Relaxed structures: P4/mmm FePt(001) on I41/a SrWO4(001)

4 cells of FePt(001) on 1 of SrWO4(001), with [010] along [100]; the film is strained by −0.9% and −0.9% in the plane and +1.0% along its normal. The learned potential PET-MAD placed the film on the substrate, for up to three pairs of terminations. DFT then relaxed up to 6 Å on each side of the interface, with the rest of the substrate held and the rest of the film rigid, and the same atoms of each slab alone.

The interface (16 Fe, 28 O, 16 Pt, 7 Sr and 7 W atoms), relaxed in r2SCAN+rVV10:
74
Lattice="5.4062 0 0 0 5.4062 0 0 0 48" pbc="T T F"
O 4.549 1.18 6.76
O 0.85 4.234 6.759
Sr 2.697 2.704 7.711
W 5.401 0.002 7.759
O 1.288 0.875 8.678
O 4.111 4.533 8.676
O 4.134 1.89 9.665
O 1.267 3.517 9.666
Sr 2.701 0 10.639
W 5.404 2.703 10.628
O 0.777 1.449 11.626
O 4.627 3.958 11.627
O 3.48 1.431 12.626
O 1.926 3.975 12.626
Sr 0 0 13.615
W 2.703 2.703 13.615
O 1.431 1.926 14.603
O 3.975 3.48 14.603
O 3.975 0.777 15.587
O 1.431 4.629 15.587
W 2.703 0 16.576
Sr 0 2.703 16.576
O 1.926 1.272 17.564
O 3.48 4.134 17.564
O 4.629 1.272 18.548
O 0.777 4.134 18.548
W 0 0 19.536
Sr 2.703 2.703 19.536
O 1.272 0.777 20.525
O 4.134 4.629 20.525
O 4.108 1.905 21.477
O 1.298 3.502 21.477
W 5.405 2.704 22.411
Sr 2.703 0 22.559
O 0.754 1.439 23.406
O 4.651 3.969 23.405
O 3.427 1.409 24.709
O 1.976 3.996 24.706
Sr 0 0.001 25.303
W 2.702 2.704 25.725
O 1.27 1.751 26.48
O 4.137 3.655 26.477
Fe 4 2.619 28.147
Fe 1.411 2.789 28.147
Fe 1.405 0.031 28.175
Fe 4.005 5.379 28.177
Pt 0.006 1.356 29.939
Pt 5.405 4.053 29.938
Pt 2.71 1.351 30.005
Pt 2.7 4.058 30.005
Fe 1.346 0.002 31.865
Fe 4.065 0.001 31.864
Fe 1.343 2.695 31.866
Fe 4.067 2.714 31.866
Pt 0.002 1.353 33.739
Pt 2.705 1.353 33.739
Pt 0.002 4.056 33.739
Pt 2.705 4.056 33.739
Fe 1.354 0.001 35.611
Fe 4.057 0.001 35.611
Fe 1.354 2.704 35.611
Fe 4.057 2.704 35.611
Pt 0.002 1.353 37.484
Pt 2.705 1.353 37.484
Pt 0.002 4.056 37.484
Pt 2.705 4.056 37.484
Fe 1.354 0.001 39.356
Fe 4.057 0.001 39.356
Fe 1.354 2.704 39.356
Fe 4.057 2.704 39.356
Pt 0.002 1.353 41.229
Pt 2.705 1.353 41.229
Pt 0.002 4.056 41.229
Pt 2.705 4.056 41.229

The slab of I41/a SrWO4(001) alone (28 O, 7 Sr and 7 W atoms), relaxed in r2SCAN+rVV10:
42
Lattice="5.4062 0 0 0 5.4062 0 0 0 33.6" pbc="T T F"
O 4.549 1.18 6.984
O 0.85 4.234 6.982
Sr 2.697 2.704 7.934
W 5.401 0.002 7.983
O 1.288 0.875 8.902
O 4.111 4.533 8.9
O 4.134 1.89 9.889
O 1.267 3.517 9.89
Sr 2.701 0 10.863
W 5.404 2.703 10.851
O 0.777 1.449 11.85
O 4.627 3.958 11.851
O 3.48 1.431 12.85
O 1.926 3.975 12.85
Sr 0 0 13.839
W 2.703 2.703 13.839
O 1.431 1.926 14.827
O 3.975 3.48 14.827
O 3.975 0.777 15.811
O 1.431 4.629 15.811
W 2.703 0 16.799
Sr 0 2.703 16.799
O 1.926 1.272 17.788
O 3.48 4.134 17.788
O 4.629 1.272 18.771
O 0.777 4.134 18.771
W 0 0 19.76
Sr 2.703 2.703 19.76
O 1.272 0.777 20.748
O 4.134 4.629 20.748
O 4.159 1.923 21.746
O 1.248 3.483 21.746
Sr 2.704 0 22.721
W 0.001 2.703 22.752
O 0.823 1.436 23.718
O 4.584 3.969 23.718
O 3.585 1.413 24.67
O 1.823 3.991 24.67
W 2.704 2.702 25.588
Sr 0 5.405 25.657
O 1.537 1.855 26.603
O 3.871 3.548 26.604

The strained slab of P4/mmm FePt(001) alone (16 Fe and 16 Pt atoms), relaxed in r2SCAN+rVV10:
32
Lattice="5.4062 0 0 0 5.4062 0 0 0 26.88" pbc="T T F"
Fe 1.386 2.676 6.901
Fe 4.089 2.676 6.901
Fe 1.385 5.379 6.901
Fe 4.088 5.379 6.901
Pt 0.034 1.324 8.748
Pt 2.737 1.324 8.748
Pt 0.034 4.027 8.748
Pt 2.737 4.027 8.748
Fe 1.385 2.676 10.636
Fe 4.088 2.676 10.636
Fe 1.385 5.379 10.636
Fe 4.088 5.379 10.636
Pt 0.034 1.324 12.504
Pt 2.737 1.324 12.504
Pt 0.034 4.027 12.504
Pt 2.737 4.027 12.504
Fe 1.385 2.676 14.376
Fe 4.088 2.676 14.376
Fe 1.385 5.379 14.376
Fe 4.088 5.379 14.376
Pt 0.034 1.324 16.249
Pt 2.737 1.324 16.249
Pt 0.034 4.027 16.249
Pt 2.737 4.027 16.249
Fe 1.385 2.676 18.122
Fe 4.088 2.676 18.122
Fe 1.385 5.379 18.122
Fe 4.088 5.379 18.122
Pt 0.034 1.324 19.994
Pt 2.737 1.324 19.994
Pt 0.034 4.027 19.994
Pt 2.737 4.027 19.994

The interface (16 Fe, 28 O, 16 Pt, 7 Sr and 7 W atoms), relaxed in r2SCAN+rVV10:
74
Lattice="5.4062 0 0 0 5.4062 0 0 0 48" pbc="T T F"
O 4.549 1.18 6.536
O 0.85 4.234 6.534
W 5.401 0.002 7.535
Sr 2.697 2.704 7.486
O 1.288 0.875 8.454
O 4.111 4.533 8.452
O 4.134 1.89 9.441
O 1.267 3.517 9.442
Sr 2.701 0 10.415
W 5.404 2.703 10.403
O 0.777 1.449 11.402
O 4.627 3.958 11.403
O 3.48 1.431 12.402
O 1.926 3.975 12.402
Sr 0 0 13.391
W 2.703 2.703 13.391
O 1.431 1.926 14.379
O 3.975 3.48 14.379
O 3.975 0.777 15.363
O 1.431 4.629 15.363
W 2.703 0 16.351
Sr 0 2.703 16.351
O 1.926 1.272 17.34
O 3.48 4.134 17.34
O 4.629 1.272 18.323
O 0.777 4.134 18.323
W 0 0 19.312
Sr 2.703 2.703 19.312
O 1.272 0.777 20.3
O 4.134 4.629 20.3
O 4.168 1.919 21.295
O 1.238 3.487 21.296
Sr 2.704 0 22.251
W 0 2.703 22.311
O 0.845 1.454 23.283
O 4.568 3.955 23.284
O 3.594 1.408 24.16
O 1.824 4.006 24.171
W 2.711 2.705 25.048
Sr 0.005 0.003 25.286
O 1.533 1.874 26.078
O 3.896 3.528 26.079
Pt 1.371 1.347 28.445
Pt 4.059 4.023 28.443
Pt 4.072 1.32 28.457
Pt 1.357 4.05 28.457
Fe 0.01 2.687 30.241
Fe 0.011 5.387 30.226
Fe 2.715 5.387 30.23
Fe 2.716 2.687 30.257
Pt 1.363 1.333 32.141
Pt 4.067 1.332 32.135
Pt 1.363 4.038 32.135
Pt 4.066 4.037 32.143
Fe 0.012 2.685 33.998
Fe 2.715 2.685 33.998
Fe 0.012 5.388 33.998
Fe 2.715 5.388 33.998
Pt 1.363 1.334 35.871
Pt 4.066 1.334 35.871
Pt 1.363 4.037 35.871
Pt 4.066 4.037 35.871
Fe 0.012 2.685 37.744
Fe 2.715 2.685 37.744
Fe 0.012 5.388 37.744
Fe 2.715 5.388 37.744
Pt 1.363 1.334 39.616
Pt 4.066 1.334 39.616
Pt 1.363 4.037 39.616
Pt 4.066 4.037 39.616
Fe 0.012 2.685 41.489
Fe 2.715 2.685 41.489
Fe 0.012 5.388 41.489
Fe 2.715 5.388 41.489

The strained slab of P4/mmm FePt(001) alone (16 Fe and 16 Pt atoms), relaxed in r2SCAN+rVV10:
32
Lattice="5.4062 0 0 0 5.4062 0 0 0 26.88" pbc="T T F"
Pt 1.371 1.346 6.954
Pt 4.074 1.346 6.954
Pt 1.371 4.05 6.954
Pt 4.074 4.05 6.954
Fe 0.019 2.698 8.739
Fe 2.722 2.698 8.739
Fe 0.019 5.401 8.739
Fe 2.722 5.401 8.739
Pt 1.371 1.346 10.641
Pt 4.074 1.346 10.641
Pt 1.371 4.049 10.641
Pt 4.074 4.049 10.641
Fe 0.019 2.698 12.504
Fe 2.722 2.698 12.504
Fe 0.019 5.401 12.504
Fe 2.722 5.401 12.504
Pt 1.371 1.346 14.376
Pt 4.074 1.346 14.376
Pt 1.371 4.049 14.376
Pt 4.074 4.049 14.376
Fe 0.019 2.698 16.249
Fe 2.722 2.698 16.249
Fe 0.019 5.401 16.249
Fe 2.722 5.401 16.249
Pt 1.371 1.346 18.122
Pt 4.074 1.346 18.122
Pt 1.371 4.049 18.122
Pt 4.074 4.049 18.122
Fe 0.019 2.698 19.994
Fe 2.722 2.698 19.994
Fe 0.019 5.401 19.994
Fe 2.722 5.401 19.994
